Relaxed structures: R-3m Pt3Te4(0001) on Pm-3m BaSnO3(100)

6 cells of Pt3Te4(0001) on 5 of BaSnO3(100), with [1-210] along [010]; the film is strained by +3.2% and −0.7% in the plane and −1.4% along its normal. The learned potential PET-MAD placed the film on the substrate, for up to three pairs of terminations. DFT then relaxed up to 6 Å on each side of the interface, with the rest of the substrate held and the rest of the film rigid, and the same atoms of each slab alone.

The interface (25 Ba, 75 O, 18 Pt, 25 Sn and 24 Te atoms), relaxed in r2SCAN+rVV10:
167
Lattice="4.1233 0 0 0 20.6164 0 0 0 44.8" pbc="T T F"
O 2.059 2.06 7.039
O 2.059 6.183 7.039
O 2.059 10.307 7.039
O 2.059 14.43 7.039
O 2.059 18.553 7.039
Ba 0.001 -0.001 7.163
Ba 0.001 4.122 7.163
Ba 0.001 8.245 7.163
Ba 0.001 12.369 7.163
Ba 0.001 16.492 7.163
O 2.062 -0.002 9.1
O 0 2.06 9.1
Sn 2.061 2.059 9.078
O 2.062 4.122 9.1
O 0 6.183 9.1
Sn 2.061 6.183 9.078
O 2.062 8.245 9.1
O 0 10.307 9.1
Sn 2.061 10.306 9.078
O 2.062 12.368 9.1
O 0 14.43 9.1
Sn 2.061 14.429 9.078
O 2.062 16.491 9.1
O 0 18.553 9.1
Sn 2.061 18.552 9.078
O 2.061 2.062 11.149
O 2.061 6.185 11.149
O 2.061 10.309 11.149
O 2.061 14.432 11.149
O 2.061 18.555 11.149
Ba 4.121 4.12 11.178
Ba 4.121 8.244 11.178
Ba 4.121 12.367 11.178
Ba 4.121 16.49 11.178
Ba 4.121 20.614 11.178
O 2.062 0 13.212
O 0 2.062 13.212
Sn 2.062 2.062 13.212
O 2.062 4.123 13.212
O 0 6.185 13.212
Sn 2.062 6.185 13.212
O 2.062 8.246 13.212
O 0 10.308 13.212
Sn 2.062 10.308 13.212
O 2.062 12.37 13.212
O 0 14.431 13.212
Sn 2.062 14.431 13.212
O 2.062 16.493 13.212
O 0 18.555 13.212
Sn 2.062 18.555 13.212
Ba 0 0 15.274
O 2.062 2.062 15.274
Ba 0 4.123 15.274
O 2.062 6.185 15.274
Ba 0 8.246 15.274
O 2.062 10.308 15.274
Ba 0 12.37 15.274
O 2.062 14.431 15.274
Ba 0 16.493 15.274
O 2.062 18.555 15.274
O 2.062 0 17.335
O 0 2.062 17.335
Sn 2.062 2.062 17.335
O 2.062 4.123 17.335
O 0 6.185 17.335
Sn 2.062 6.185 17.335
O 2.062 8.246 17.335
O 0 10.308 17.335
Sn 2.062 10.308 17.335
O 2.062 12.37 17.335
O 0 14.431 17.335
Sn 2.062 14.431 17.335
O 2.062 16.493 17.335
O 0 18.555 17.335
Sn 2.062 18.555 17.335
Ba 0 0 19.397
O 2.062 2.062 19.397
Ba 0 4.123 19.397
O 2.062 6.185 19.397
Ba 0 8.246 19.397
O 2.062 10.308 19.397
Ba 0 12.37 19.397
O 2.062 14.431 19.397
Ba 0 16.493 19.397
O 2.062 18.555 19.397
Sn 2.062 6.191 21.443
O 2.062 8.249 21.448
O 0 14.438 21.437
Sn 2.062 14.433 21.436
O 2.062 0 21.47
O 0.001 2.062 21.47
Sn 2.062 2.058 21.457
O 2.062 4.122 21.47
O 0.001 6.18 21.456
O 0.001 10.302 21.466
Sn 2.062 10.306 21.453
O 2.062 12.363 21.454
O 2.062 16.506 21.465
O 0.001 18.565 21.482
Sn 2.062 18.561 21.465
O 2.063 2.043 23.528
Ba 0.002 4.121 23.53
O 2.063 6.231 23.496
O 2.063 10.28 23.528
Ba 0.001 12.347 23.538
O 2.061 14.425 23.467
Ba 0.001 16.507 23.548
Ba 0.002 8.273 23.556
O 2.063 18.577 23.556
Ba 0.002 20.614 23.591
O 2.063 4.159 25.456
Sn 2.064 6.194 25.502
O 0.002 10.311 25.508
O 2.062 12.398 25.525
Sn 2.061 14.417 25.467
O 4.123 14.433 25.499
O 2.062 16.447 25.512
O 2.064 0.025 25.642
O 0.003 2.095 25.583
Sn 2.064 2.085 25.554
O 0.002 6.156 25.592
O 2.064 8.217 25.64
Sn 2.063 10.314 25.57
Sn 2.064 18.549 25.596
O 0.003 18.56 25.617
Te 0.028 0.194 28.5
Te 2.091 3.516 28.523
Te 0.028 7.114 28.467
Te 2.092 10.518 28.533
Te 0.036 13.969 28.539
Te 2.09 17.488 28.491
Pt 2.091 5.953 29.558
Pt 0.029 16.328 29.644
Pt 0.03 2.51 29.74
Pt 0.031 9.419 29.679
Pt 2.096 12.859 29.683
Pt 2.09 19.775 29.715
Pt 0.029 4.898 31.071
Pt 2.092 8.271 31.071
Pt 0.036 11.757 31.135
Pt 2.091 15.197 31.093
Pt 0.029 18.641 31.132
Pt 2.091 1.451 31.183
Te 2.091 3.825 32.292
Te 0.03 7.208 32.292
Te 2.097 10.615 32.286
Te 0.029 14.104 32.305
Te 2.091 17.526 32.297
Te 0.03 0.347 32.357
Te 0.03 2.618 34.95
Te 2.092 6.054 34.95
Te 0.03 9.491 34.95
Te 2.092 12.927 34.95
Te 0.03 16.363 34.95
Te 2.092 19.799 34.95
Pt 2.091 1.497 36.312
Pt 0.029 4.933 36.312
Pt 2.091 8.369 36.312
Pt 0.029 11.805 36.312
Pt 2.091 15.242 36.312
Pt 0.029 18.677 36.312
Te 0.032 0.38 37.69
Te 2.093 3.816 37.69
Te 0.032 7.252 37.69
Te 2.093 10.688 37.69
Te 0.032 14.124 37.69
Te 2.093 17.561 37.69

The strained slab of R-3m Pt3Te4(0001) alone (18 Pt and 24 Te atoms), relaxed in r2SCAN+rVV10:
42
Lattice="4.1233 0 0 0 20.6164 0 0 0 22.4" pbc="T T F"
Te 0.035 0.241 6.606
Te 2.096 3.677 6.607
Te 0.035 7.113 6.607
Te 2.096 10.549 6.606
Te 0.034 13.985 6.606
Te 2.096 17.421 6.606
Pt 0.035 2.578 7.783
Pt 2.096 6.014 7.783
Pt 0.035 9.451 7.783
Pt 2.096 12.887 7.783
Pt 0.035 16.323 7.783
Pt 2.096 19.759 7.783
Pt 2.096 1.468 9.227
Pt 0.035 4.905 9.227
Pt 2.096 8.341 9.227
Pt 0.035 11.777 9.227
Pt 2.096 15.213 9.227
Pt 0.035 18.649 9.227
Te 0.035 0.373 10.423
Te 2.096 3.809 10.422
Te 0.035 7.245 10.422
Te 2.096 10.681 10.422
Te 0.035 14.117 10.422
Te 2.096 17.554 10.422
Te 0.032 2.674 13.084
Te 2.094 6.11 13.084
Te 0.032 9.546 13.084
Te 2.094 12.982 13.084
Te 0.032 16.418 13.084
Te 2.094 19.854 13.084
Pt 2.093 1.552 14.446
Pt 0.031 4.988 14.446
Pt 2.093 8.424 14.446
Pt 0.031 11.86 14.446
Pt 2.093 15.297 14.446
Pt 0.031 18.733 14.446
Te 0.033 0.435 15.824
Te 2.095 3.872 15.824
Te 0.033 7.307 15.824
Te 2.095 10.744 15.824
Te 0.033 14.18 15.824
Te 2.095 17.616 15.824

The interface (25 Ba, 75 O, 18 Pt, 25 Sn and 24 Te atoms), relaxed in r2SCAN+rVV10:
167
Lattice="4.1233 0 0 0 20.6164 0 0 0 44.8" pbc="T T F"
O 2.059 2.06 7.091
O 2.059 6.183 7.091
O 2.059 10.307 7.091
O 2.059 14.43 7.091
O 2.059 18.553 7.091
Ba 0.001 -0.001 7.215
Ba 0.001 4.122 7.215
Ba 0.001 8.245 7.215
Ba 0.001 12.369 7.215
Ba 0.001 16.492 7.215
Sn 2.061 2.059 9.13
Sn 2.061 6.183 9.13
Sn 2.061 10.306 9.13
Sn 2.061 14.429 9.13
Sn 2.061 18.552 9.13
O 2.062 -0.002 9.152
O 0 2.06 9.152
O 2.062 4.122 9.152
O 0 6.183 9.152
O 2.062 8.245 9.152
O 0 10.307 9.152
O 2.062 12.368 9.152
O 0 14.43 9.152
O 2.062 16.491 9.152
O 0 18.553 9.152
O 2.061 2.062 11.201
Ba 4.121 4.12 11.23
O 2.061 6.185 11.201
Ba 4.121 8.244 11.23
O 2.061 10.309 11.201
Ba 4.121 12.367 11.23
O 2.061 14.432 11.201
Ba 4.121 16.49 11.23
O 2.061 18.555 11.201
Ba 4.121 20.614 11.23
O 2.062 0 13.264
O 0 2.062 13.264
Sn 2.062 2.062 13.264
O 2.062 4.123 13.264
O 0 6.185 13.264
Sn 2.062 6.185 13.264
O 2.062 8.246 13.264
O 0 10.308 13.264
Sn 2.062 10.308 13.264
O 2.062 12.37 13.264
O 0 14.431 13.264
Sn 2.062 14.431 13.264
O 2.062 16.493 13.264
O 0 18.555 13.264
Sn 2.062 18.555 13.264
Ba 0 0 15.326
O 2.062 2.062 15.326
Ba 0 4.123 15.326
O 2.062 6.185 15.326
Ba 0 8.246 15.326
O 2.062 10.308 15.326
Ba 0 12.37 15.326
O 2.062 14.431 15.326
Ba 0 16.493 15.326
O 2.062 18.555 15.326
O 2.062 0 17.388
O 0 2.062 17.388
Sn 2.062 2.062 17.388
O 2.062 4.123 17.388
O 0 6.185 17.388
Sn 2.062 6.185 17.388
O 2.062 8.246 17.388
O 0 10.308 17.388
Sn 2.062 10.308 17.388
O 2.062 12.37 17.388
O 0 14.431 17.388
Sn 2.062 14.431 17.388
O 2.062 16.493 17.388
O 0 18.555 17.388
Sn 2.062 18.555 17.388
Ba 0 0 19.449
O 2.062 2.062 19.449
Ba 0 4.123 19.449
O 2.062 6.185 19.449
Ba 0 8.246 19.449
O 2.062 10.308 19.449
Ba 0 12.37 19.449
O 2.062 14.431 19.449
Ba 0 16.493 19.449
O 2.062 18.555 19.449
O 2.06 0.001 21.499
O 0.001 2.06 21.508
Sn 2.062 2.061 21.503
O 2.058 4.12 21.502
Sn 2.054 6.183 21.499
O 4.115 6.191 21.5
O 2.059 8.252 21.514
O 0.003 10.314 21.521
Sn 2.065 10.31 21.51
O 2.065 12.37 21.514
O 0.002 14.427 21.517
Sn 2.064 14.429 21.506
O 2.06 16.49 21.512
O 4.119 18.549 21.502
Sn 2.057 18.557 21.497
O 2.032 6.172 23.545
O 2.044 18.572 23.546
Ba 4.121 0.012 23.603
O 2.075 2.047 23.563
Ba 4.115 4.112 23.604
Ba 4.116 8.242 23.605
O 2.077 10.326 23.582
Ba 0.013 12.368 23.623
O 2.071 14.423 23.572
Ba 4.117 16.498 23.596
O 0.022 2.063 25.592
Sn 2.073 2.062 25.594
O 2.047 4.126 25.597
Sn 2.026 6.173 25.564
O 4.077 6.192 25.593
O 2.046 8.227 25.562
Sn 2.081 10.299 25.608
O 2.092 12.377 25.642
O 0.014 14.441 25.642
Sn 2.074 14.442 25.592
O 2.039 16.511 25.571
O 4.095 18.538 25.588
Sn 2.04 18.565 25.562
O 2.069 20.607 25.637
O 0.025 10.309 25.679
Te 0.853 5.686 28.501
Te 2.779 9.164 28.539
Te 0.784 19.357 28.544
Te 2.793 2.198 28.557
Te 0.729 12.521 28.593
Te 2.828 15.868 28.6
Pt 0.768 1.072 29.893
Pt 2.849 4.541 29.866
Pt 0.761 7.993 29.867
Pt 2.83 18.245 29.912
Pt 2.796 11.413 29.968
Pt 0.759 14.808 29.989
Te 0.791 3.416 31.237
Te 2.827 6.858 31.213
Te 0.731 10.276 31.294
Te 2.82 13.706 31.34
Te 0.771 17.148 31.29
Te 2.824 20.568 31.253
Te 2.823 2.245 33.898
Te 0.761 5.681 33.898
Te 2.823 9.117 33.898
Te 0.761 12.553 33.898
Te 2.823 15.989 33.898
Te 0.761 19.425 33.898
Pt 0.763 1.139 35.097
Pt 2.824 4.575 35.097
Pt 0.763 8.011 35.097
Pt 2.824 11.447 35.097
Pt 0.763 14.884 35.097
Pt 2.824 18.32 35.097
Pt 2.825 0.028 36.551
Pt 0.764 3.464 36.551
Pt 2.825 6.9 36.551
Pt 0.764 10.336 36.551
Pt 2.825 13.772 36.551
Pt 0.764 17.208 36.551
Te 2.826 2.361 37.723
Te 0.764 5.797 37.723
Te 2.826 9.233 37.723
Te 0.764 12.669 37.723
Te 2.826 16.105 37.723
Te 0.764 19.541 37.723

The strained slab of R-3m Pt3Te4(0001) alone (18 Pt and 24 Te atoms), relaxed in r2SCAN+rVV10:
42
Lattice="4.1233 0 0 0 20.6164 0 0 0 22.4" pbc="T T F"
Te 2.809 2.223 6.624
Te 0.747 5.659 6.624
Te 2.809 9.095 6.624
Te 0.747 12.531 6.624
Te 2.809 15.967 6.624
Te 0.747 19.403 6.624
Pt 0.747 1.104 7.991
Pt 2.809 4.541 7.991
Pt 0.747 7.977 7.991
Pt 2.809 11.413 7.991
Pt 0.747 14.849 7.991
Pt 2.809 18.285 7.991
Te 0.747 3.421 9.345
Te 2.809 6.857 9.345
Te 0.747 10.293 9.345
Te 2.809 13.729 9.345
Te 0.747 17.165 9.345
Te 2.809 20.602 9.346
Te 2.819 2.294 11.997
Te 0.757 5.73 11.997
Te 2.819 9.166 11.997
Te 0.757 12.602 11.997
Te 2.819 16.038 11.997
Te 0.757 19.475 11.997
Pt 0.759 1.189 13.195
Pt 2.82 4.625 13.195
Pt 0.759 8.061 13.195
Pt 2.82 11.497 13.195
Pt 0.759 14.933 13.195
Pt 2.82 18.369 13.195
Pt 2.821 0.077 14.649
Pt 0.76 3.513 14.649
Pt 2.821 6.949 14.649
Pt 0.76 10.385 14.649
Pt 2.821 13.821 14.649
Pt 0.76 17.257 14.649
Te 2.822 2.41 15.821
Te 0.76 5.846 15.821
Te 2.822 9.283 15.821
Te 0.76 12.719 15.821
Te 2.822 16.155 15.821
Te 0.76 19.591 15.821

The interface (25 Ba, 75 O, 18 Pt, 25 Sn and 24 Te atoms), relaxed in r2SCAN+rVV10:
167
Lattice="4.1233 0 0 0 20.6164 0 0 0 44.8" pbc="T T F"
O 2.064 -0.002 6.909
Sn 2.06 2.06 6.928
O 4.122 2.059 6.909
O 2.064 4.122 6.909
Sn 2.06 6.184 6.928
O 4.122 6.182 6.909
O 2.064 8.245 6.909
Sn 2.06 10.307 6.928
O 4.122 10.306 6.909
O 2.064 12.368 6.909
Sn 2.06 14.43 6.928
O 4.122 14.429 6.909
O 2.064 16.491 6.909
Sn 2.06 18.553 6.928
O 4.122 18.552 6.909
Ba 4.122 4.12 8.9
Ba 4.122 8.243 8.9
Ba 4.122 12.366 8.9
Ba 4.122 16.49 8.9
Ba 4.122 20.613 8.9
O 2.062 2.061 8.954
O 2.062 6.184 8.954
O 2.062 10.307 8.954
O 2.062 14.43 8.954
O 2.062 18.554 8.954
O 2.064 -0.002 11.011
O 0.001 2.061 11.01
Sn 2.062 2.06 11.016
O 2.064 4.122 11.011
O 0.001 6.184 11.01
Sn 2.062 6.183 11.016
O 2.064 8.245 11.011
O 0.001 10.308 11.01
Sn 2.062 10.306 11.016
O 2.064 12.368 11.011
O 0.001 14.431 11.01
Sn 2.062 14.43 11.016
O 2.064 16.491 11.011
O 0.001 18.554 11.01
Sn 2.062 18.553 11.016
Ba 0 0 13.071
O 2.062 2.062 13.071
Ba 0 4.123 13.071
O 2.062 6.185 13.071
Ba 0 8.246 13.071
O 2.062 10.308 13.071
Ba 0 12.37 13.071
O 2.062 14.431 13.071
Ba 0 16.493 13.071
O 2.062 18.555 13.071
O 2.062 0 15.132
O 0 2.062 15.132
Sn 2.062 2.062 15.132
O 2.062 4.123 15.132
O 0 6.185 15.132
Sn 2.062 6.185 15.132
O 2.062 8.246 15.132
O 0 10.308 15.132
Sn 2.062 10.308 15.132
O 2.062 12.37 15.132
O 0 14.431 15.132
Sn 2.062 14.431 15.132
O 2.062 16.493 15.132
O 0 18.555 15.132
Sn 2.062 18.555 15.132
Ba 0 0 17.194
O 2.062 2.062 17.194
Ba 0 4.123 17.194
O 2.062 6.185 17.194
Ba 0 8.246 17.194
O 2.062 10.308 17.194
Ba 0 12.37 17.194
O 2.062 14.431 17.194
Ba 0 16.493 17.194
O 2.062 18.555 17.194
O 2.062 0 19.256
O 0 2.062 19.256
Sn 2.062 2.062 19.256
O 2.062 4.123 19.256
O 0 6.185 19.256
Sn 2.062 6.185 19.256
O 2.062 8.246 19.256
O 0 10.308 19.256
Sn 2.062 10.308 19.256
O 2.062 12.37 19.256
O 0 14.431 19.256
Sn 2.062 14.431 19.256
O 2.062 16.493 19.256
O 0 18.555 19.256
Sn 2.062 18.555 19.256
Ba 0 0.005 21.295
O 2.062 2.055 21.319
Ba 4.123 4.123 21.297
O 2.062 6.176 21.312
Ba 0 8.247 21.289
O 2.062 10.312 21.312
Ba 0 12.371 21.298
O 2.062 14.438 21.316
Ba 4.123 16.489 21.293
O 2.062 18.562 21.317
O 2.061 8.244 23.337
O 0 10.316 23.35
O 2.062 -0.001 23.38
O 0.001 2.055 23.37
Sn 2.062 2.065 23.395
O 2.062 4.12 23.367
O 0 6.171 23.353
Sn 2.061 6.176 23.384
Sn 2.062 10.315 23.384
O 2.063 12.372 23.363
O 0.001 14.439 23.359
Sn 2.062 14.429 23.392
O 2.061 16.503 23.36
Sn 2.061 18.559 23.388
O 4.123 18.565 23.371
Ba 4.118 0.013 25.315
Ba 0.003 4.115 25.341
Ba 4.117 8.248 25.251
Ba 0.004 12.368 25.338
Ba 4.122 16.487 25.291
O 2.066 2.066 25.433
O 2.061 6.192 25.424
O 2.063 10.302 25.418
O 2.063 14.439 25.425
O 2.059 18.552 25.444
Te 0.088 1.704 28.593
Te 2.146 5.153 28.608
Te 2.147 18.848 28.565
Te 0.09 8.562 28.747
Te 2.143 11.98 28.673
Te 0.087 15.34 28.69
Pt 2.149 0.581 29.737
Pt 0.086 17.738 29.743
Pt 0.085 4.035 29.767
Pt 2.15 7.442 29.868
Pt 0.083 10.896 29.871
Pt 2.148 14.294 29.886
Pt 2.148 2.902 31.206
Pt 2.15 16.669 31.238
Pt 0.086 20.081 31.178
Pt 0.087 6.315 31.282
Pt 2.146 9.768 31.311
Pt 0.085 13.208 31.326
Te 0.087 1.794 32.396
Te 2.149 5.206 32.45
Te 2.148 19.012 32.396
Te 0.085 8.654 32.499
Te 2.147 12.106 32.504
Te 0.088 15.584 32.455
Te 2.147 0.643 35.091
Te 0.085 4.079 35.091
Te 2.147 7.515 35.091
Te 0.085 10.951 35.091
Te 2.147 14.388 35.091
Te 0.085 17.824 35.091
Pt 2.146 2.958 36.454
Pt 0.084 6.394 36.454
Pt 2.146 9.83 36.454
Pt 0.084 13.266 36.454
Pt 2.146 16.703 36.454
Pt 0.084 20.139 36.454
Te 0.086 1.841 37.831
Te 2.148 5.277 37.831
Te 0.086 8.713 37.831
Te 2.148 12.149 37.831
Te 0.086 15.586 37.831
Te 2.148 19.022 37.831
